Relaxed point defects in Hg2CdTeSe2 (Cmc21)

Each is one defect in a periodic cell, named by the atoms that it adds and removes. Nearby atoms may have rearranged, and its site needn't be the most stable one. Unless it was free, the lattice is the bulk crystal's, which may come from another functional.

One Se vacancy (Cd8Hg16Se15Te8, charge +2), relaxed in r2SCAN+rVV10:
47
Lattice="0 7.655 -7.2613 0 7.655 7.2613 13.2524 0 0" pbc="T T T"
Te 13.167 5.168 -4.652
Se 10.917 8.812 -4.653
Te 6.543 8.854 -4.694
Se 4.447 5.092 -4.595
Se 8.882 5.096 -4.604
Cd 6.677 6.2 -3.716
Hg 8.807 10.159 -3.691
Cd 12.653 10.381 -3.626
Hg 10.909 6.404 -3.474
Hg 2.255 5.804 -3.427
Hg 4.849 10.528 -3.387
Se 4.455 2.646 -1.025
Te 13.17 2.562 -1.015
Se 8.881 10.222 -1.017
Te 6.702 14.049 -1.027
Se 11 14.004 -0.993
Se 8.887 2.607 -0.948
Se 2.259 6.394 -0.901
Te 6.675 6.383 -0.944
Se 11.001 6.408 -0.871
Te 13.243 10.192 -0.946
Se 4.427 10.257 -0.852
Se 2.281 13.994 -0.918
Hg 2.296 1.263 -0.702
Cd 6.656 1.431 -0.249
Cd 13.25 5.244 -0.192
Cd 13.242 12.916 -0.208
Hg 10.917 1.146 -0.072
Cd 6.691 9.074 -0.146
Hg 4.414 5.103 0.016
Hg 2.284 8.907 -0.019
Hg 10.927 8.904 0.047
Hg 8.91 12.663 0.007
Hg 4.498 12.793 0.011
Hg 8.908 5.046 0.089
Te 0.017 5.186 2.616
Se 2.237 8.932 2.65
Te 6.702 8.924 2.648
Se 8.858 5.03 2.724
Se 4.347 5.118 2.677
Se 10.982 8.926 2.69
Cd 6.628 6.239 3.42
Cd 13.223 10.097 3.393
Hg 4.433 10.212 3.528
Hg 10.937 6.449 3.601
Hg 2.264 6.472 3.687
Hg 8.914 10.306 3.663

One Se vacancy (Cd8Hg16Se15Te8, charge -2), relaxed in r2SCAN+rVV10:
47
Lattice="0 7.655 -7.2613 0 7.655 7.2613 13.2524 0 0" pbc="T T T"
Hg 1.347 8.525 -5.84
Te 6.658 8.947 -4.705
Se 10.902 8.861 -4.703
Se 8.923 5.024 -4.624
Te 0.359 5.255 -4.613
Se 4.346 5.169 -4.516
Cd 6.686 6.237 -3.878
Cd 13.147 10.019 -3.933
Hg 11.182 6.293 -3.832
Hg 4.074 9.943 -3.69
Hg 8.864 10.27 -3.655
Hg 3.005 7.457 -3.514
Te 0.22 2.474 -1.083
Se 8.857 2.581 -1.056
Se 11.035 6.373 -1.082
Te 0.134 10.159 -1.113
Se 2.254 6.389 -1.017
Te 6.565 6.391 -1.013
Se 8.888 10.223 -0.97
Te 6.565 14.006 -1.015
Se 11.052 14.066 -0.975
Se 4.389 10.331 -0.917
Se 4.183 2.401 -0.827
Se 2.188 14.314 -0.847
Cd 6.577 1.461 -0.284
Cd 0.005 5.148 -0.315
Hg 11.105 1.396 -0.17
Cd 6.602 9.114 -0.169
Cd 0.062 12.863 -0.181
Hg 4.299 4.907 -0.059
Hg 8.886 5.096 -0.099
Hg 11.083 8.876 -0.125
Hg 8.884 12.767 -0.057
Hg 2.435 8.787 0.096
Hg 4.158 12.804 0.068
Te 0.082 5.08 2.559
Se 8.88 5.114 2.614
Se 11.073 8.889 2.579
Se 4.3 4.859 2.701
Se 2.247 8.906 2.726
Te 6.494 8.878 2.661
Cd 6.547 6.103 3.424
Cd 13.238 10.22 3.379
Hg 8.864 10.124 3.498
Hg 11.066 6.382 3.612
Hg 2.346 6.406 3.773
Hg 4.302 10.367 3.824

One Se vacancy (Cd8Hg16Se15Te8, charge -1, atomic moments summing to 0.6 μB), relaxed in r2SCAN+rVV10:
47
Lattice="0 7.655 -7.2613 0 7.655 7.2613 13.2524 0 0" pbc="T T T"
Hg 1.623 8.785 -6.019
Se 10.955 8.846 -4.688
Te 6.659 8.885 -4.707
Se 8.925 5.012 -4.63
Te 0.349 5.239 -4.564
Se 4.32 5.186 -4.536
Cd 6.675 6.167 -3.856
Cd 13.162 10.065 -3.941
Hg 11.156 6.272 -3.794
Hg 2.736 7.417 -3.726
Hg 4.245 9.914 -3.602
Hg 8.888 10.261 -3.649
Se 2.299 6.419 -1.127
Se 11.036 6.369 -1.054
Te 0.107 10.172 -1.114
Te 0.156 2.49 -0.99
Se 8.812 2.564 -1.047
Te 6.588 6.375 -1.008
Se 8.878 10.206 -0.968
Te 6.583 14.009 -1.036
Se 11.059 14.044 -0.974
Se 4.341 10.285 -0.92
Se 4.127 2.429 -0.81
Se 2.19 14.294 -0.814
Cd 6.512 1.46 -0.297
Cd 0.057 5.232 -0.311
Hg 11.015 1.337 -0.16
Cd 6.592 9.098 -0.178
Hg 8.905 5.068 -0.068
Hg 11.072 8.871 -0.097
Hg 8.889 12.75 -0.065
Cd 0.062 12.856 -0.136
Hg 4.334 4.94 -0.047
Hg 4.218 12.811 0.034
Hg 2.337 8.759 0.098
Te 0.108 5.115 2.556
Se 8.86 5.104 2.632
Se 11.094 8.893 2.613
Se 4.285 4.858 2.696
Se 2.278 8.894 2.724
Te 6.481 8.913 2.66
Cd 6.515 6.134 3.395
Cd 0.043 10.168 3.408
Hg 8.871 10.113 3.5
Hg 11.054 6.365 3.604
Hg 2.359 6.413 3.811
Hg 4.297 10.396 3.841

One Te vacancy (Cd8Hg16Se16Te7, charge +2), relaxed in r2SCAN+rVV10:
47
Lattice="0 7.655 -7.2613 0 7.655 7.2613 13.2524 0 0" pbc="T T T"
Te 13.25 5.062 -4.652
Se 2.29 8.88 -4.579
Te 6.632 8.898 -4.639
Se 10.967 8.89 -4.589
Se 4.397 5.066 -4.524
Se 8.869 5.067 -4.527
Cd 0.005 10.057 -4.392
Cd 6.636 6.231 -3.774
Hg 2.261 6.381 -3.664
Hg 10.995 6.402 -3.661
Hg 4.415 10.263 -3.682
Hg 8.843 10.274 -3.676
Te 13.25 2.535 -1.03
Se 11.048 6.345 -0.983
Se 2.191 6.359 -0.986
Te 6.615 6.43 -0.977
Se 4.359 10.305 -0.995
Se 8.904 10.295 -0.993
Se 2.329 14.046 -0.965
Te 6.632 14.024 -1.032
Se 10.934 14.037 -0.965
Se 4.398 2.576 -0.936
Se 8.854 2.58 -0.943
Cd 6.629 1.4 -0.185
Cd 6.629 9.158 -0.239
Cd -0.001 5.205 -0.062
Hg 2.297 1.243 -0.014
Hg 10.946 1.236 -0.027
Hg 4.367 5.062 -0.029
Hg 8.856 5.063 -0.032
Cd 0.009 13.487 -0.044
Hg 8.819 12.741 0.115
Hg 4.442 12.753 0.118
Hg 2.811 8.588 0.171
Hg 10.459 8.575 0.172
Se 4.403 5.078 2.644
Se 8.866 5.083 2.64
Te 6.628 8.93 2.583
Se 2.286 8.909 2.7
Se 10.983 8.926 2.698
Te 0.001 5.159 2.758
Cd 6.635 6.241 3.418
Cd 0.015 10.018 3.402
Hg 2.358 6.412 3.635
Hg 10.903 6.433 3.635
Hg 4.429 10.236 3.683
Hg 8.828 10.238 3.676

One Te vacancy (Cd8Hg16Se16Te7, charge -2), relaxed in r2SCAN+rVV10:
47
Lattice="0 7.655 -7.2613 0 7.655 7.2613 13.2524 0 0" pbc="T T T"
Se 10.845 8.779 -4.654
Se 8.834 4.997 -4.578
Se 4.348 5.056 -4.565
Te 6.569 8.903 -4.61
Te 13.196 5.041 -4.52
Se 2.228 8.842 -4.437
Cd 13.128 9.903 -3.923
Cd 6.61 6.182 -3.759
Hg 10.9 6.31 -3.452
Hg 4.373 10.291 -3.46
Hg 8.794 10.255 -3.481
Hg 2.233 6.278 -3.393
Hg 12.069 9.416 -1.351
Se 8.896 2.543 -0.979
Se 11.119 13.809 -0.981
Te 6.698 14.016 -0.99
Te 13.211 2.479 -0.928
Se 4.354 2.611 -0.902
Te 6.647 6.313 -0.933
Se 9.065 10.025 -0.87
Se 2.371 14.084 -0.911
Se 11.067 6.564 -0.832
Se 2.129 6.681 -0.802
Se 4.326 10.058 -0.846
Cd 6.626 1.438 -0.178
Cd 0.01 5.232 -0.164
Cd 6.694 9.071 -0.184
Hg 10.92 1.014 -0.054
Hg 4.172 5.2 -0.067
Cd 0.177 12.892 -0.07
Hg 9.052 5.072 -0.013
Hg 1.413 10.343 -0.019
Hg 8.889 12.507 -0.023
Hg 4.474 12.554 -0.026
Hg 2.266 1.265 0.153
Se 11.051 8.855 2.408
Se 2.184 8.858 2.511
Te 0.037 4.988 2.726
Se 8.892 5.044 2.693
Se 4.377 5.057 2.668
Te 6.568 8.964 2.671
Cd 6.633 6.236 3.409
Cd 13.214 9.903 3.496
Hg 11.036 6.508 3.576
Hg 9.031 10.072 3.577
Hg 2.293 6.488 3.658
Hg 4.158 10.18 3.664

One Te vacancy (Cd8Hg16Se16Te7, charge -1, atomic moments summing to 0.6 μB), relaxed in r2SCAN+rVV10:
47
Lattice="0 7.655 -7.2613 0 7.655 7.2613 13.2524 0 0" pbc="T T T"
Te 0.01 4.972 -4.575
Se 8.839 4.988 -4.589
Se 4.373 5.074 -4.58
Te 6.553 8.929 -4.621
Se 10.866 8.791 -4.53
Se 2.218 8.82 -4.439
Cd 13.148 9.917 -3.916
Cd 6.636 6.21 -3.782
Hg 10.948 6.238 -3.536
Hg 4.333 10.29 -3.483
Hg 8.742 10.3 -3.495
Hg 2.26 6.252 -3.395
Hg 11.986 9.313 -1.077
Te 6.617 6.35 -0.954
Se 2.334 14.037 -0.968
Te 6.725 14.053 -0.993
Te 13.222 2.486 -0.924
Se 4.326 2.589 -0.932
Se 8.931 2.589 -0.933
Se 11.119 6.544 -0.904
Se 9.055 10.038 -0.888
Se 11.116 13.87 -0.933
Se 2.146 6.683 -0.811
Se 4.252 10.138 -0.849
Cd 6.631 1.49 -0.194
Cd 6.639 9.087 -0.168
Cd 0.048 5.225 -0.142
Hg 4.173 5.156 -0.076
Hg 1.399 9.998 -0.13
Cd 0.166 12.869 -0.099
Hg 9.002 5.155 -0.007
Hg 8.903 12.521 -0.032
Hg 4.495 12.643 -0.034
Hg 10.956 1.078 0.052
Hg 2.253 1.215 0.141
Se 11.03 8.86 2.395
Se 2.175 8.881 2.491
Se 4.399 5.06 2.649
Te 13.247 5.003 2.749
Se 8.914 5.081 2.692
Te 6.598 8.981 2.676
Cd 6.644 6.25 3.409
Cd 13.193 9.859 3.512
Hg 2.294 6.452 3.577
Hg 11.017 6.557 3.645
Hg 9.053 10.089 3.635
Hg 4.192 10.196 3.618

One Hg vacancy (Cd8Hg15Se16Te8, charge -2), relaxed in r2SCAN+rVV10:
47
Lattice="0 7.655 -7.2613 0 7.655 7.2613 13.2524 0 0" pbc="T T T"
Se 2.234 8.901 -4.895
Te 0.056 5.086 -4.629
Se 4.343 5.084 -4.607
Se 8.869 5.087 -4.585
Se 11.031 8.932 -4.617
Te 6.573 8.971 -4.628
Cd 6.594 6.247 -3.859
Cd 0.105 10.016 -3.854
Hg 11.041 6.427 -3.679
Hg 8.886 10.218 -3.655
Hg 2.283 6.623 -3.621
Hg 4.139 10.193 -3.649
Te 6.576 6.369 -1.009
Se 11.036 6.379 -0.971
Te 0.035 10.208 -1.015
Se 4.375 10.238 -0.963
Se 8.894 10.223 -0.954
Te 6.577 14.017 -0.974
Te 0.347 2.37 -0.879
Se 4.168 2.391 -0.851
Se 8.865 2.545 -0.947
Se 2.241 6.386 -0.95
Se 11.037 14.083 -0.921
Se 2.215 14.349 -0.865
Cd 0.003 5.071 -0.281
Cd 6.537 1.466 -0.222
Cd 6.628 9.087 -0.187
Cd 0.105 12.942 -0.219
Hg 11.168 1.395 -0.095
Hg 4.33 4.87 -0.065
Hg 4.132 12.769 -0.068
Hg 8.873 5.068 -0.039
Hg 11.033 8.882 0.027
Hg 8.895 12.759 -0.022
Hg 2.285 8.86 0.077
Te 0.028 5.099 2.591
Te 6.567 8.955 2.64
Se 4.376 5.073 2.655
Se 8.871 5.092 2.662
Se 2.257 8.885 2.718
Se 11.036 8.909 2.709
Cd 6.61 6.234 3.459
Cd 0.025 10.068 3.599
Hg 8.87 10.226 3.624
Hg 11.034 6.377 3.666
Hg 2.286 6.357 3.801
Hg 4.319 10.324 3.815

One Hg vacancy (Cd8Hg15Se16Te8, charge -1, atomic moments summing to 0.7 μB), relaxed in r2SCAN+rVV10:
47
Lattice="0 7.655 -7.2613 0 7.655 7.2613 13.2524 0 0" pbc="T T T"
Se 2.224 8.894 -4.896
Te 0.059 5.079 -4.607
Se 4.341 5.087 -4.604
Se 8.866 5.085 -4.584
Se 11.03 8.932 -4.629
Te 6.569 8.976 -4.626
Cd 6.596 6.248 -3.855
Cd 0.095 10.006 -3.847
Hg 11.031 6.433 -3.689
Hg 4.133 10.187 -3.658
Hg 8.887 10.213 -3.661
Hg 2.282 6.62 -3.614
Se 8.873 2.553 -0.953
Te 6.579 6.374 -1.007
Se 11.046 6.372 -0.979
Te 0.035 10.201 -1.01
Se 8.894 10.221 -0.96
Se 4.366 10.251 -0.971
Te 6.581 14.021 -0.972
Te 0.365 2.368 -0.869
Se 4.175 2.397 -0.853
Se 2.247 6.382 -0.949
Se 11.028 14.081 -0.925
Se 2.194 14.318 -0.879
Cd 0.01 5.092 -0.254
Cd 6.547 1.475 -0.218
Cd 6.623 9.099 -0.189
Cd 0.072 12.935 -0.196
Hg 11.166 1.397 -0.117
Hg 4.344 4.881 -0.058
Hg 4.158 12.784 -0.056
Hg 8.877 5.078 -0.039
Hg 11.024 8.876 0.02
Hg 8.892 12.748 -0.018
Hg 2.29 8.866 0.07
Te 0.026 5.099 2.605
Te 6.569 8.957 2.638
Se 4.375 5.069 2.659
Se 8.866 5.089 2.659
Se 2.264 8.889 2.709
Se 11.042 8.906 2.702
Cd 6.612 6.233 3.462
Cd 0.028 10.048 3.607
Hg 8.875 10.22 3.617
Hg 11.013 6.377 3.662
Hg 2.288 6.371 3.782
Hg 4.334 10.321 3.817

One Cd vacancy (Cd7Hg16Se16Te8, charge -2), relaxed in r2SCAN+rVV10:
47
Lattice="0 7.655 -7.2613 0 7.655 7.2613 13.2524 0 0" pbc="T T T"
Se 4.354 5.095 -4.592
Se 8.9 5.092 -4.599
Te 13.248 5.105 -4.623
Te 6.619 8.97 -4.617
Se 1.976 9.061 -4.469
Se 11.273 9.061 -4.477
Cd 6.63 6.239 -3.848
Hg 2.259 6.58 -3.683
Hg 10.982 6.586 -3.677
Hg 9.022 10.142 -3.689
Hg 4.218 10.159 -3.678
Te 0.009 10.201 -1.371
Te 13.242 2.526 -0.967
Te 6.621 6.347 -1.006
Se 2.216 6.421 -0.959
Se 11.034 6.415 -0.954
Se 4.36 10.199 -0.958
Se 8.892 10.195 -0.967
Te 6.625 14.017 -0.977
Se 2.2 14.083 -0.976
Se 11.051 14.071 -0.987
Se 4.345 2.555 -0.932
Se 8.904 2.562 -0.936
Cd 6.628 1.435 -0.193
Cd 6.628 9.078 -0.208
Cd 0.003 12.751 -0.194
Cd 0.004 5.243 -0.064
Hg 4.302 5.075 0.033
Hg 8.936 5.085 0.037
Hg 2.073 8.983 -0.02
Hg 11.188 8.981 -0.035
Hg 4.289 12.707 -0.04
Hg 8.957 12.698 -0.047
Hg 2.238 1.209 0.199
Hg 10.991 1.182 0.19
Te 6.623 8.943 2.634
Te 13.249 4.76 2.706
Se 4.365 5.081 2.708
Se 8.887 5.074 2.709
Se 2.228 8.883 2.661
Se 11.028 8.896 2.654
Cd 6.629 6.216 3.448
Hg 11.174 6.36 3.538
Cd 0.006 10.071 3.49
Hg 2.072 6.344 3.557
Hg 4.322 10.248 3.65
Hg 8.922 10.244 3.647

One Cd vacancy (Cd7Hg16Se16Te8, charge -1, atomic moments summing to 0.7 μB), relaxed in r2SCAN+rVV10:
47
Lattice="0 7.655 -7.2613 0 7.655 7.2613 13.2524 0 0" pbc="T T T"
Se 4.35 5.095 -4.595
Se 8.907 5.093 -4.603
Te 13.247 5.112 -4.615
Te 6.621 8.968 -4.611
Se 1.963 9.056 -4.473
Se 11.289 9.059 -4.474
Cd 6.631 6.228 -3.846
Hg 2.265 6.566 -3.674
Hg 10.977 6.573 -3.664
Hg 4.212 10.147 -3.693
Hg 9.028 10.135 -3.699
Te 0.001 10.202 -1.382
Te 13.244 2.507 -0.969
Te 6.62 6.347 -1.006
Se 2.209 6.423 -0.953
Se 4.36 10.199 -0.968
Se 8.884 10.195 -0.973
Te 6.625 14.024 -0.961
Se 2.199 14.078 -0.975
Se 11.054 14.075 -0.982
Se 4.343 2.558 -0.933
Se 8.908 2.565 -0.938
Se 11.043 6.415 -0.947
Cd 6.628 1.447 -0.186
Cd 6.622 9.078 -0.2
Cd 0.001 12.754 -0.186
Cd 0.004 5.218 -0.08
Hg 8.957 12.698 -0.057
Hg 4.307 5.08 0.031
Hg 8.928 5.088 0.031
Hg 2.08 8.993 -0.037
Hg 11.166 8.993 -0.047
Hg 4.292 12.703 -0.046
Hg 2.249 1.204 0.196
Hg 10.981 1.191 0.197
Se 2.221 8.885 2.649
Se 11.035 8.892 2.645
Te 6.624 8.953 2.642
Te 0.001 4.792 2.718
Se 4.376 5.075 2.707
Se 8.879 5.069 2.706
Cd 6.631 6.225 3.466
Cd 0.005 10.064 3.492
Hg 2.12 6.356 3.563
Hg 11.13 6.362 3.552
Hg 8.926 10.247 3.647
Hg 4.323 10.247 3.653

One interstitial Se atom (Cd8Hg16Se17Te8, charge -2), loosely relaxed in r2SCAN+rVV10:
49
Lattice="0 7.655 -7.2613 0 7.655 7.2613 13.2524 0 0" pbc="T T T"
Te 13.088 5.083 -4.744
Se 8.746 4.897 -4.61
Te 6.641 9.043 -4.602
Se 4.351 5.259 -4.493
Se 2.099 8.971 -4.504
Se 10.853 8.261 -4.286
Cd 12.913 10.024 -4.02
Cd 6.683 6.349 -3.819
Hg 4.311 10.343 -3.759
Hg 9.185 10.156 -3.731
Hg 2.003 6.416 -3.641
Hg 10.764 5.882 -3.186
Te 0.282 2.456 -1.444
Te 13.214 10.306 -1.157
Se 8.8 2.503 -1.1
Se 4.386 10.166 -1.054
Se 2.144 6.27 -0.973
Te 6.813 6.356 -0.987
Se 8.833 10.388 -0.996
Te 6.609 14.025 -0.887
Se 4.392 2.658 -0.825
Se 2.438 14.075 -0.813
Se 11.065 6.379 -0.664
Hg 2.162 8.797 -0.296
Cd 6.674 9.07 -0.268
Cd 0.059 13.021 -0.316
Cd 6.618 1.437 -0.161
Hg 10.923 8.999 -0.168
Hg 11.125 1.233 -0.002
Cd 13.241 4.913 0.026
Hg 4.452 5.262 -0.008
Hg 9.063 12.894 0.021
Hg 2.202 1.276 0.132
Hg 4.452 12.507 0.148
Hg 8.998 4.829 0.211
Se 11.383 3.414 1.342
Se 2.565 9.138 2.381
Se 11.062 8.917 2.539
Te 6.475 8.896 2.567
Se 4.255 5.197 2.675
Se 8.746 5.115 2.879
Te 0.379 5.367 2.894
Cd 0.186 9.997 3.037
Hg 11.092 6.326 3.349
Hg 8.838 9.991 3.523
Cd 6.48 6.25 3.568
Hg 4.488 10.49 3.833
Hg 2.4 6.996 3.866
Se 11.066 6.537 6.17

One interstitial Se atom (Cd8Hg16Se17Te8, charge -1, atomic moments summing to 0.7 μB), loosely relaxed in r2SCAN+rVV10:
49
Lattice="0 7.655 -7.2613 0 7.655 7.2613 13.2524 0 0" pbc="T T T"
Te 13.2 5.038 -4.734
Se 8.696 4.895 -4.621
Se 2.169 8.948 -4.581
Te 6.616 8.991 -4.607
Se 4.347 5.198 -4.536
Se 10.888 8.44 -4.464
Cd 13.089 10.068 -3.99
Cd 6.627 6.302 -3.788
Hg 2.097 6.435 -3.655
Hg 9.04 10.191 -3.712
Hg 4.32 10.287 -3.662
Hg 10.822 6 -3.527
Te 0.137 2.381 -1.286
Te 13.23 10.232 -1.149
Se 8.888 2.538 -0.978
Se 2.191 6.303 -0.989
Te 6.77 6.331 -0.97
Se 4.392 10.171 -0.991
Se 8.831 10.286 -1.012
Se 11.01 14.124 -0.974
Se 4.417 2.63 -0.903
Se 11.059 6.395 -0.932
Te 6.614 14.041 -0.93
Se 2.359 14.021 -0.848
Cd 0.004 12.927 -0.304
Cd 6.647 1.439 -0.16
Hg 2.198 8.816 -0.19
Cd 6.653 9.035 -0.217
Cd 13.248 5.057 -0.118
Hg 10.946 8.937 -0.147
Hg 2.301 1.241 0.025
Hg 4.431 5.188 -0.01
Hg 8.961 12.769 -0.005
Hg 11.083 1.295 0.094
Hg 4.449 12.588 0.085
Hg 9.061 4.982 0.175
Se 11.558 3.704 1.521
Se 10.988 8.894 2.54
Se 2.426 9.092 2.476
Te 6.54 8.899 2.608
Se 4.284 5.115 2.664
Se 8.729 5.127 2.834
Te 0.292 5.502 2.844
Cd 0.057 9.952 3.201
Cd 6.483 6.236 3.528
Hg 10.983 6.413 3.589
Hg 8.865 10.058 3.63
Hg 4.459 10.411 3.721
Hg 2.544 6.864 3.838

One interstitial Te atom (Cd8Hg16Se16Te9, charge -2), loosely relaxed in r2SCAN+rVV10:
49
Lattice="0 7.655 -7.2613 0 7.655 7.2613 13.2524 0 0" pbc="T T T"
Te 13.003 5.15 -4.765
Se 8.737 4.86 -4.608
Te 6.714 9.093 -4.639
Se 4.369 5.3 -4.535
Se 2.216 8.923 -4.511
Se 10.858 8.037 -4.021
Cd 6.709 6.392 -3.902
Cd 13.004 9.67 -3.847
Hg 4.397 10.41 -3.785
Hg 1.969 6.347 -3.689
Hg 9.265 10.106 -3.745
Hg 10.634 5.708 -2.906
Te 0.27 2.586 -1.471
Se 8.837 2.567 -1.136
Te 6.755 6.456 -1.065
Se 4.405 10.212 -1.087
Te 13.239 10.284 -1.092
Se 2.23 6.287 -1.017
Se 8.877 10.43 -1.034
Se 2.435 14.132 -0.883
Te 6.632 14.055 -0.897
Se 4.39 2.647 -0.801
Se 11.043 6.278 -0.407
Hg 2.221 8.779 -0.308
Hg 10.895 8.911 -0.269
Cd 6.709 9.158 -0.297
Cd 0.109 13.024 -0.325
Cd 6.669 1.479 -0.203
Hg 11.109 0.986 0.006
Hg 4.507 5.219 0.035
Hg 2.073 1.305 0.128
Cd 0.124 4.986 0.078
Hg 4.44 12.549 0.11
Hg 9.079 12.927 0.062
Hg 8.715 4.842 0.244
Te 11.361 3.207 1.477
Se 2.611 9.25 2.355
Te 6.435 8.935 2.533
Se 11.088 9.003 2.496
Se 4.187 5.253 2.68
Se 8.691 5.187 2.861
Te 0.345 5.326 2.936
Cd 0.22 10.089 2.984
Hg 11.063 6.408 3.144
Hg 8.813 9.921 3.49
Cd 6.424 6.303 3.553
Hg 2.233 7.14 3.796
Hg 4.553 10.591 3.888
Se 11.085 6.425 6.039

One interstitial Hg atom (Cd8Hg17Se16Te8, charge +2), relaxed in r2SCAN+rVV10:
49
Lattice="0 7.655 -7.2613 0 7.655 7.2613 13.2524 0 0" pbc="T T T"
Te 6.269 8.749 -4.814
Se 11.003 8.908 -4.799
Te 0.12 5.048 -4.648
Se 4.441 5.141 -4.648
Se 9.022 5.08 -4.584
Se 2.195 8.847 -4.615
Cd 13.245 10.006 -3.854
Cd 6.762 6.084 -3.822
Hg 11.196 6.442 -3.732
Hg 2.342 6.391 -3.591
Hg 4.141 10.341 -3.63
Hg 9.852 9.695 -2.748
Te 6.557 13.942 -1.18
Se 4.247 2.573 -1.06
Te 6.459 6.388 -1.072
Se 11.038 6.492 -1.057
Te 0.004 2.563 -0.957
Se 8.644 2.688 -1.02
Se 2.204 6.418 -0.961
Te 13.181 10.216 -1.029
Se 4.311 10.262 -1.01
Se 2.227 14.054 -1.044
Se 11.011 14.071 -0.833
Se 8.878 10.245 -0.553
Hg 10.82 1.38 -0.52
Cd 6.451 1.31 -0.417
Hg 8.847 5.293 -0.257
Cd 6.517 9.061 -0.288
Cd 13.207 5.272 -0.23
Cd 0.047 12.898 -0.172
Hg 2.218 8.911 -0.064
Hg 2.248 1.161 0.007
Hg 4.233 4.986 -0.011
Hg 4.284 12.727 -0.016
Hg 8.769 12.948 0.062
Hg 11.163 8.794 0.301
Hg 7.897 3.151 2.52
Se 9.004 5.375 2.482
Te 6.491 9.049 2.537
Te 0.109 5.041 2.576
Se 4.44 5.101 2.62
Se 2.177 8.911 2.597
Se 10.981 8.814 2.885
Cd 6.666 6.378 3.268
Cd 13.237 10.045 3.5
Hg 8.782 10.217 3.538
Hg 2.34 6.462 3.56
Hg 4.195 10.328 3.551
Hg 11.325 6.319 3.843

One interstitial Cd atom (Cd9Hg16Se16Te8, charge +2), relaxed in r2SCAN+rVV10:
49
Lattice="0 7.655 -7.2613 0 7.655 7.2613 13.2524 0 0" pbc="T T T"
Te 0.094 5.146 -4.67
Se 10.998 8.864 -4.738
Se 4.36 5.143 -4.617
Se 8.835 5.099 -4.615
Se 2.258 8.937 -4.551
Te 6.682 9.003 -4.628
Cd 6.604 6.286 -3.892
Cd 13.24 10.055 -3.865
Hg 11.034 6.177 -3.668
Hg 4.386 10.307 -3.667
Hg 2.316 6.493 -3.56
Hg 9.655 9.554 -2.724
Te 6.371 6.362 -1.087
Te 6.523 13.986 -1.055
Se 8.647 2.783 -1.04
Se 11.084 6.609 -1.039
Se 4.281 10.239 -1.012
Te 13.226 10.257 -1.048
Se 10.966 13.991 -1.005
Se 2.226 14.059 -0.987
Se 4.247 2.532 -0.946
Te 13.217 2.537 -0.939
Se 2.181 6.402 -0.936
Hg 10.765 1.269 -0.818
Se 8.772 10.154 -0.496
Cd 6.485 1.351 -0.247
Cd 13.179 5.246 -0.217
Hg 8.834 5.701 -0.157
Cd 0.003 12.941 -0.208
Cd 6.38 8.984 -0.122
Hg 2.207 8.889 -0.016
Hg 4.278 12.667 0.008
Hg 8.79 12.86 -0.031
Hg 2.2 1.143 0.086
Hg 4.186 4.952 0.062
Hg 11.205 9.003 0.332
Cd 8.945 2.777 1.64
Se 8.842 5.231 2.509
Te 0.096 5.086 2.584
Se 2.248 8.973 2.635
Se 4.314 5.118 2.679
Te 6.476 8.926 2.692
Se 11.082 8.841 2.915
Hg 8.841 10.186 3.244
Cd 6.572 6.201 3.404
Cd 0.074 10.147 3.507
Hg 11.064 6.174 3.592
Hg 2.257 6.551 3.639
Hg 4.274 10.384 3.684

Se in place of one Cd atom (Cd7Hg16Se17Te8, charge +2), loosely relaxed in r2SCAN+rVV10:
48
Lattice="0 7.655 -7.2613 0 7.655 7.2613 13.2524 0 0" pbc="T T T"
Te 13.231 5.053 -4.781
Te 6.633 8.864 -4.693
Se 4.356 5.096 -4.544
Se 8.913 5.075 -4.537
Se 2.299 8.905 -4.476
Se 10.956 8.923 -4.475
Se 0.077 10.099 -3.852
Cd 6.643 6.18 -3.793
Hg 2.161 6.249 -3.566
Hg 11.059 6.348 -3.588
Hg 4.533 10.301 -3.587
Hg 8.743 10.314 -3.613
Te 13.246 10.208 -1.143
Te 6.633 14.027 -1.059
Se 8.898 2.543 -0.973
Te 13.23 2.512 -0.978
Se 4.358 2.554 -0.971
Te 6.624 6.438 -0.997
Se 8.856 10.297 -0.963
Se 11.079 6.314 -0.933
Se 2.192 6.352 -0.925
Se 4.399 10.288 -0.948
Se 2.321 14.114 -0.921
Se 10.967 14.086 -0.91
Cd 6.628 1.417 -0.254
Cd 0.033 13.018 -0.347
Cd 6.637 9.118 -0.153
Hg 4.398 5.046 -0.083
Hg 8.847 5.042 -0.106
Hg 2.39 8.839 -0.088
Hg 10.804 8.775 -0.109
Cd 0.024 5.146 -0.034
Hg 2.249 1.297 0.065
Hg 10.979 1.259 0.104
Hg 4.436 12.758 0.078
Hg 8.828 12.763 0.088
Se 4.388 5.058 2.601
Se 8.854 5.076 2.586
Se 2.197 8.883 2.579
Se 11.059 8.893 2.56
Te 6.615 8.964 2.649
Te 13.23 5.107 2.852
Cd 6.621 6.244 3.38
Cd 0.005 10.055 3.463
Hg 4.305 10.223 3.612
Hg 8.924 10.201 3.615
Hg 2.493 6.501 3.709
Hg 10.681 6.563 3.747
